Relaxed surfaces of Y4Pt3Ga (Pm)

Miller indices refer to the conventional cell with roughly a = 7.2 Å, b = 4.5 Å, c = 5.6 Å, beta = 90.3°. A slab's termination, or an adsorbate's site, needn't be the most stable one. Unless it was free, the lattice is the bulk crystal's, which may come from another functional.

A (001) slab (3 Ga, 9 Pt and 12 Y atoms), relaxed in r2SCAN with the first 8 atoms held:
24
Lattice="4.4385 0 0 0 7.2208 0 0 0 30.6715" pbc="T T F"
Y 2.219 5.037 13.27
Pt 0 6.986 13.35
Y 2.219 1.411 14.47
Pt 0 3.481 14.61
Ga 2.219 3.962 16.088
Y 0 6.096 16.072
Pt 2.219 0.447 17.212
Y 0 2.357 17.401
Y 2.219 4.911 7.686
Pt 0 6.793 7.872
Y 2.219 1.341 8.769
Pt 0 3.473 9.057
Ga 2.219 3.872 10.44
Y 0 6.045 10.458
Pt 2.219 0.422 11.548
Y 0 2.29 11.764
Y 2.219 5.118 18.931
Pt 0 7.035 18.965
Y 2.219 1.533 20.05
Pt 0 3.551 20.293
Y 0 6.184 21.681
Ga 2.219 4.148 21.832
Pt 2.219 0.588 22.609
Y 0 2.407 22.876

A (100) slab (2 Ga, 6 Pt and 8 Y atoms), relaxed in r2SCAN with the first 6 atoms held:
16
Lattice="4.4385 0 0 0 5.6204 0 0 0 28.6378" pbc="T T F"
Pt 0 3.579 11.82
Y 0 0.672 12.736
Y 2.219 3.48 13.767
Ga 2.219 0.666 14.87
Pt 0 4.805 15.337
Y 0 1.964 16.488
Ga 2.219 4.898 7.329
Pt 0 4.786 8.335
Y 0 1.964 9.197
Y 2.219 4.756 10.283
Pt 2.219 1.862 11.097
Y 2.219 4.649 17.4
Pt 2.219 1.773 18.437
Pt 0 3.581 19.172
Y 0 0.691 19.853
Y 2.219 3.438 20.822

A (210) slab (4 Ga, 12 Pt and 16 Y atoms), relaxed in r2SCAN with the first 16 atoms held:
32
Lattice="5.6204 0 0 -0.0717 11.4427 0 0 0 24.7407" pbc="T T F"
Pt 3.579 4.763 10.523
Pt 4.805 10.425 10.451
Y 3.48 7.713 10.633
Y 4.716 2.009 10.655
Y 0.672 5.341 11.234
Y 1.964 11.152 11.344
Pt 1.828 2.635 11.423
Ga 0.666 8.41 11.489
Pt 3.579 1.32 13.324
Pt 4.805 6.982 13.251
Y 3.48 4.27 13.434
Y 4.644 10.009 13.455
Y 0.672 1.898 14.035
Y 1.964 7.709 14.145
Pt 1.756 10.634 14.224
Ga 0.666 4.966 14.29
Pt 4.755 2.362 7.927
Y 4.639 5.359 7.948
Pt 3.524 8.141 7.878
Y 3.566 11.058 7.949
Ga 0.793 0.315 8.535
Y 0.622 8.687 8.456
Y 1.962 3.104 8.58
Pt 1.749 5.988 8.632
Pt 4.803 3.593 16.039
Pt 3.56 9.352 16.123
Y 3.441 0.846 16.174
Y 4.7 6.587 16.189
Pt 1.821 7.179 16.842
Y 0.639 9.937 16.803
Y 1.969 4.245 16.86
Ga 0.586 1.562 17.079

A (101) slab (3 Ga, 9 Pt and 12 Y atoms), relaxed in r2SCAN with the first 10 atoms held:
24
Lattice="4.4385 0 0 0 9.1943 0 0 0 28.0475" pbc="T T F"
Y 2.219 3.892 11.57
Y 0 0.816 12.064
Y 0 6.442 13.14
Pt 2.219 8.384 13.082
Pt 0 3.479 13.582
Ga 2.219 4.763 14.457
Y 2.219 1.756 14.736
Pt 0 8.962 14.855
Y 2.219 7.371 15.984
Y 0 4.296 16.478
Y 0 6.713 7.881
Pt 2.219 5.082 8.638
Y 0 3.164 8.678
Pt 0 0.062 9.33
Ga 2.219 1.268 9.594
Y 2.219 7.503 10.411
Pt 0 5.473 10.461
Pt 2.219 2.709 17.474
Y 0 0.731 17.574
Pt 0 6.924 18.084
Ga 2.219 8.208 18.879
Y 2.219 5.213 19.13
Pt 0 3.248 19.297
Y 2.219 1.798 20.162

A (10-1) slab (3 Ga, 9 Pt and 12 Y atoms), relaxed in r2SCAN with the first 10 atoms held:
24
Lattice="4.4385 0 0 0 9.1062 0 0 0 28.3646" pbc="T T F"
Y 0 4.242 11.802
Y 2.219 7.226 12.107
Y 2.219 1.713 13.4
Pt 0 8.768 13.494
Pt 2.219 4.775 13.669
Pt 0 3.198 14.665
Y 0 6.161 14.997
Ga 2.219 8.235 14.953
Y 0 0.817 16.258
Y 2.219 3.802 16.563
Y 2.219 1.605 7.901
Y 2.219 5.142 8.897
Pt 0 3.031 9.049
Pt 2.219 8.206 9.356
Pt 0 6.552 10.173
Y 0 0.467 10.515
Ga 2.219 2.641 10.558
Pt 0 5.263 17.918
Y 2.219 7.371 17.851
Pt 2.219 1.364 18.122
Pt 0 8.86 18.951
Y 0 2.713 19.398
Ga 2.219 4.815 19.572
Y 0 6.53 20.415

A (102) slab (4 Ga, 12 Pt and 16 Y atoms), relaxed in r2SCAN with the first 16 atoms held:
32
Lattice="4.4385 0 0 0 15.5487 0 0 0 24.3338" pbc="T T F"
Pt 0 7.053 10.26
Pt 0 3.133 10.428
Y 0 10.02 10.678
Y 0 13.747 10.659
Y 2.219 5.073 10.877
Y 2.219 1.287 11.058
Pt 2.219 11.898 11.173
Ga 2.219 8.036 11.464
Pt 0 0.32 12.87
Pt 0 11.949 13.038
Y 0 3.287 13.288
Y 0 7.014 13.269
Y 2.219 13.889 13.487
Y 2.219 10.103 13.668
Pt 2.219 5.165 13.783
Ga 2.219 1.303 14.074
Pt 0 13.896 7.942
Pt 0 9.893 7.983
Y 0 1.299 8.103
Y 0 4.857 8.162
Y 2.219 11.822 8.287
Y 2.219 8.043 8.526
Pt 2.219 3.109 8.557
Ga 2.219 14.844 8.578
Pt 0 9.021 15.585
Pt 0 5.188 15.669
Y 0 0.131 15.768
Y 0 11.991 15.895
Y 2.219 3.505 16.132
Y 2.219 7.045 16.113
Pt 2.219 13.861 16.204
Ga 2.219 9.939 16.603

A (21-1) slab (5 Ga, 15 Pt and 20 Y atoms), relaxed in r2SCAN with the first 12 atoms held:
40
Lattice="7.1616 0 0 1.6039 10.0026 0 0 0 26.5683" pbc="T T F"
Pt 4.526 4.202 11.219
Y 6.065 1.709 11.375
Y 3.072 9.192 12.679
Pt 4.525 6.623 12.814
Ga 3.671 1.19 13.171
Y 6.793 4.725 13.197
Pt 1.132 2.096 13.443
Y 6.655 8.449 13.393
Pt 1.775 6.612 13.733
Y 3.314 4.119 13.889
Y 5.879 1.6 15.193
Pt 1.774 9.034 15.328
Y 1.346 4.302 7.731
Pt 2.849 1.783 8.001
Ga 3.539 6.281 8.035
Y 6.782 9.907 8.25
Y 4.904 3.565 8.461
Pt 1.203 7.279 8.595
Pt 7.219 1.794 8.711
Y 3.206 9.277 8.886
Y 5.802 6.786 10.089
Pt 7.262 4.246 10.247
Y 2.369 2.303 10.709
Ga 8.004 8.801 10.684
Y 2.242 6.027 10.905
Pt 5.459 9.655 10.858
Y 4.09 7.14 15.706
Y 2.332 0.85 15.834
Ga 0.961 3.611 15.755
Pt 5.574 4.478 16.031
Pt 6.201 8.989 16.295
Y 7.731 6.525 16.441
Y 3.215 4.014 17.731
Pt 4.591 1.415 17.848
Y 8.505 9.585 18.084
Pt 2.911 6.984 18.221
Y 6.641 3.2 18.391
Ga 5.343 6.019 18.371
Pt 1.784 1.457 18.471
Y 4.86 8.987 18.802

A (201) slab (4 Ga, 12 Pt and 16 Y atoms), relaxed in r2SCAN with the first 11 atoms held:
32
Lattice="4.4385 0 0 0 13.4204 0 0 0 27.3712" pbc="T T F"
Y 0 8.503 11.483
Pt 0 11.517 12.041
Ga 2.219 13.017 12.445
Y 2.219 2.562 13.029
Pt 2.219 7.302 12.98
Y 0 5.487 13.673
Y 2.219 10.269 13.698
Pt 0 8.431 14.464
Y 0 13.241 14.507
Pt 0 2.834 15.065
Ga 2.219 4.335 15.469
Y 2.219 0.645 7.837
Y 0 3.962 8.56
Pt 0 12.485 8.597
Ga 2.219 8.009 9.114
Pt 0 6.794 9.22
Pt 2.219 2.63 9.759
Y 2.219 11.149 10.057
Y 0 0.817 10.649
Y 2.219 5.517 10.802
Pt 0 3.678 11.404
Y 2.219 7.294 15.994
Pt 2.219 12.005 16.041
Y 2.219 1.557 16.674
Y 0 10.216 16.662
Y 0 4.801 17.562
Pt 0 13.156 17.652
Pt 0 7.716 17.959
Ga 2.219 8.748 18.615
Pt 2.219 3.318 18.764
Y 2.219 11.979 18.905
Y 0 1.764 19.547

A (20-1) slab (4 Ga, 12 Pt and 16 Y atoms), relaxed in r2SCAN with the first 14 atoms held:
32
Lattice="4.4385 0 0 0 13.2998 0 0 0 27.0956" pbc="T T F"
Y 0 2.56 11.405
Pt 0 10.977 11.464
Y 0 8.018 12.007
Y 2.219 12.942 12.063
Y 2.219 5.269 12.692
Ga 2.219 9.986 12.661
Pt 2.219 2.437 13.343
Pt 0 0.616 13.753
Pt 0 6.257 14.516
Y 0 11.14 14.456
Y 0 3.298 15.058
Y 2.219 8.222 15.115
Y 2.219 0.549 15.743
Ga 2.219 5.266 15.712
Pt 0 10.106 7.87
Y 0 7.371 8.444
Pt 0 2.293 8.72
Y 0 12.666 9.022
Y 2.219 4.325 9.054
Ga 2.219 1.302 9.337
Y 2.219 9.952 9.634
Pt 2.219 7.135 10.153
Pt 0 5.335 10.609
Pt 2.219 11.05 16.469
Pt 0 9.208 16.918
Y 0 6.397 17.488
Pt 0 1.608 17.671
Y 2.219 3.464 18.132
Y 0 11.95 18.053
Y 2.219 8.943 18.642
Ga 2.219 0.602 18.717
Pt 2.219 6.193 19.164
